Relaxed crystal structures

Er2OS2 (P21/c), relaxed in r2SCAN:
{"group": "P2_1/c", "cell": {"a": 8.179, "b": 6.799, "c": 6.785, "beta": 99.57}, "sites": [["Er", "4e", 0.0752, 0.1453, 0.3236], ["Er", "4e", 0.3608, 0.5534, 0.25], ["O", "4e", 0.1164, 0.087, 0.6498], ["S", "4e", 0.181, 0.632, 0.5786], ["S", "4e", 0.4243, 0.2227, 0.4694]]}

Er4Al2O9 (P21/c), relaxed in r2SCAN:
{"group": "P2_1/c", "cell": {"a": 7.258, "b": 10.346, "c": 11.057, "beta": 108.27}, "sites": [["Er", "4e", 0.5228, 0.1128, 0.7838], ["Er", "4e", 0.0222, 0.0982, 0.805], ["Er", "4e", 0.3411, 0.1276, 0.4398], ["Er", "4e", 0.8381, 0.1203, 0.4157], ["Al", "4e", 0.2151, 0.1768, 0.1271], ["Al", "4e", 0.6545, 0.1745, 0.1121], ["O", "4e", 0.7913, 0.241, 0.7473], ["O", "4e", 0.2306, 0.2421, 0.7697], ["O", "4e", 0.2115, 0.0121, 0.1512], ["O", "4e", 0.0714, 0.2344, 0.9801], ["O", "4e", 0.4329, 0.2398, 0.1155], ["O", "4e", 0.6362, 0.2322, 0.9603], ["O", "4e", 0.6939, 0.0131, 0.1582], ["O", "4e", 0.0784, 0.9928, 0.3931], ["O", "4e", 0.563, 0.0073, 0.3912]]}

Er3GaS6 (Cmc21), relaxed in r2SCAN:
{"group": "Cmc2_1", "cell": {"a": 10.577, "b": 13.142, "c": 6.389}, "sites": [["Er", "8b", 0.1848, 0.0994, 0.2], ["Er", "4a", 0, 0.4025, 0.29], ["Ga", "4a", 0, 0.2013, 0.664], ["S", "8b", 0.1659, 0.2681, 0.4832], ["S", "8b", 0.1628, 0.5311, 0.4963], ["S", "4a", 0, 0.2173, 0.0162], ["S", "4a", 0, 0.0404, 0.5174]]}

CaEr4Sn4Te11 (C2/m), relaxed in r2SCAN:
{"group": "C2/m", "cell": {"a": 14.723, "b": 4.372, "c": 21.477, "beta": 104.2}, "sites": [["Ca", "2a", 0, 0, 0], ["Er", "4i", 0.3119, 0, 0.0895], ["Er", "4i", 0.3706, 0, 0.358], ["Sn", "4i", 0.6258, 0, 0.2426], ["Sn", "4i", 0.1204, 0, 0.4466], ["Te", "4i", 0.6593, 0, 0.0469], ["Te", "4i", 0.9501, 0, 0.1339], ["Te", "4i", 0.2554, 0, 0.2221], ["Te", "4i", 0.99, 0, 0.3227], ["Te", "4i", 0.7377, 0, 0.3863], ["Te", "2d", 0, 0.5, 0.5]]}

CaEr4Sn4Te11 (P-1), relaxed in r2SCAN:
{"group": "P-1", "cell": {"a": 7.766, "b": 7.652, "c": 11.67, "alpha": 84.25, "beta": 90.56, "gamma": 81.44}, "sites": [["Ca", "1a", 0, 0, 0], ["Er", "2i", 0.1898, 0.9103, 0.3662], ["Er", "2i", 0.9101, 0.5479, 0.8183], ["Sn", "2i", 0.5431, 0.7292, 0.0949], ["Sn", "2i", 0.2725, 0.3468, 0.54], ["Te", "2i", 0.3079, 0.0968, 0.1456], ["Te", "2i", 0.9585, 0.2613, 0.4085], ["Te", "2i", 0.6072, 0.4416, 0.6861], ["Te", "2i", 0.2225, 0.623, 0.9591], ["Te", "2i", 0.88, 0.8044, 0.232], ["Te", "1f", 0.5, 0, 0.5]]}

Pb4Er4HgSe11 (C2/m), relaxed in r2SCAN:
{"group": "C2/m", "cell": {"a": 14.079, "b": 4.16, "c": 19.317, "beta": 99.51}, "sites": [["Hg", "2a", 0, 0, 0], ["Er", "4i", 0.3184, 0, 0.084], ["Er", "4i", 0.3886, 0, 0.3563], ["Pb", "4i", 0.639, 0, 0.2201], ["Pb", "4i", 0.1322, 0, 0.4445], ["Se", "4i", 0.6797, 0, 0.0611], ["Se", "4i", 0.959, 0, 0.121], ["Se", "4i", 0.2802, 0, 0.2221], ["Se", "4i", 0.0028, 0, 0.3164], ["Se", "4i", 0.7593, 0, 0.3862], ["Se", "2d", 0, 0.5, 0.5]]}

Pb4Er4HgTe11 (C2/m), relaxed in PBEsol:
{"group": "C2/m", "cell": {"a": 14.649, "b": 4.363, "c": 20.294, "beta": 99.3}, "sites": [["Hg", "2a", 0, 0, 0], ["Er", "4i", 0.3212, 0, 0.0809], ["Er", "4i", 0.3917, 0, 0.3577], ["Pb", "4i", 0.6354, 0, 0.2217], ["Pb", "4i", 0.1338, 0, 0.4476], ["Te", "4i", 0.6746, 0, 0.0646], ["Te", "4i", 0.965, 0, 0.1265], ["Te", "4i", 0.2816, 0, 0.2219], ["Te", "4i", 0.0079, 0, 0.3123], ["Te", "4i", 0.7561, 0, 0.3872], ["Te", "2d", 0, 0.5, 0.5]]}

Pb4Er4HgS11 (C2/m), relaxed in PBEsol:
{"group": "C2/m", "cell": {"a": 13.341, "b": 3.971, "c": 18.276, "beta": 99.56}, "sites": [["Hg", "2a", 0, 0, 0], ["Er", "4i", 0.3181, 0, 0.0857], ["Er", "4i", 0.3877, 0, 0.354], ["Pb", "4i", 0.6309, 0, 0.219], ["Pb", "4i", 0.1334, 0, 0.445], ["S", "4i", 0.6804, 0, 0.0605], ["S", "4i", 0.9593, 0, 0.1214], ["S", "4i", 0.2752, 0, 0.2217], ["S", "4i", 0.0026, 0, 0.3151], ["S", "4i", 0.7604, 0, 0.3852], ["S", "2d", 0, 0.5, 0.5]]}

Er4HgSn4Se11 (C2/m), relaxed in PBEsol:
{"group": "C2/m", "cell": {"a": 13.66, "b": 4.075, "c": 19.028, "beta": 100.12}, "sites": [["Hg", "2a", 0, 0, 0], ["Er", "4i", 0.3243, 0, 0.0816], ["Er", "4i", 0.3877, 0, 0.3575], ["Sn", "4i", 0.6449, 0, 0.2238], ["Sn", "4i", 0.1325, 0, 0.4443], ["Se", "4i", 0.6793, 0, 0.0637], ["Se", "4i", 0.9663, 0, 0.1256], ["Se", "4i", 0.2824, 0, 0.2207], ["Se", "4i", 0.0069, 0, 0.3181], ["Se", "4i", 0.7497, 0, 0.38], ["Se", "2d", 0, 0.5, 0.5]]}

SrPb4Er4Se11 (C2/m), relaxed in PBEsol:
{"group": "C2/m", "cell": {"a": 13.881, "b": 4.092, "c": 19.894, "beta": 105.24}, "sites": [["Sr", "2a", 0, 0, 0], ["Er", "4i", 0.3083, 0, 0.0952], ["Er", "4i", 0.3674, 0, 0.3537], ["Pb", "4i", 0.6057, 0, 0.2374], ["Pb", "4i", 0.1252, 0, 0.449], ["Se", "4i", 0.6652, 0, 0.0428], ["Se", "4i", 0.9447, 0, 0.137], ["Se", "4i", 0.2465, 0, 0.22], ["Se", "4i", 0.9832, 0, 0.3207], ["Se", "4i", 0.7427, 0, 0.386], ["Se", "2d", 0, 0.5, 0.5]]}

CaPb4Er4S11 (C2/m), relaxed in PBEsol:
{"group": "C2/m", "cell": {"a": 13.16, "b": 3.926, "c": 19.094, "beta": 104.78}, "sites": [["Ca", "2a", 0, 0, 0], ["Er", "4i", 0.3059, 0, 0.0939], ["Er", "4i", 0.3682, 0, 0.3512], ["Pb", "4i", 0.6026, 0, 0.2321], ["Pb", "4i", 0.1284, 0, 0.4489], ["S", "4i", 0.6595, 0, 0.0416], ["S", "4i", 0.9446, 0, 0.1301], ["S", "4i", 0.2485, 0, 0.2189], ["S", "4i", 0.9872, 0, 0.3213], ["S", "4i", 0.7443, 0, 0.3822], ["S", "2d", 0, 0.5, 0.5]]}
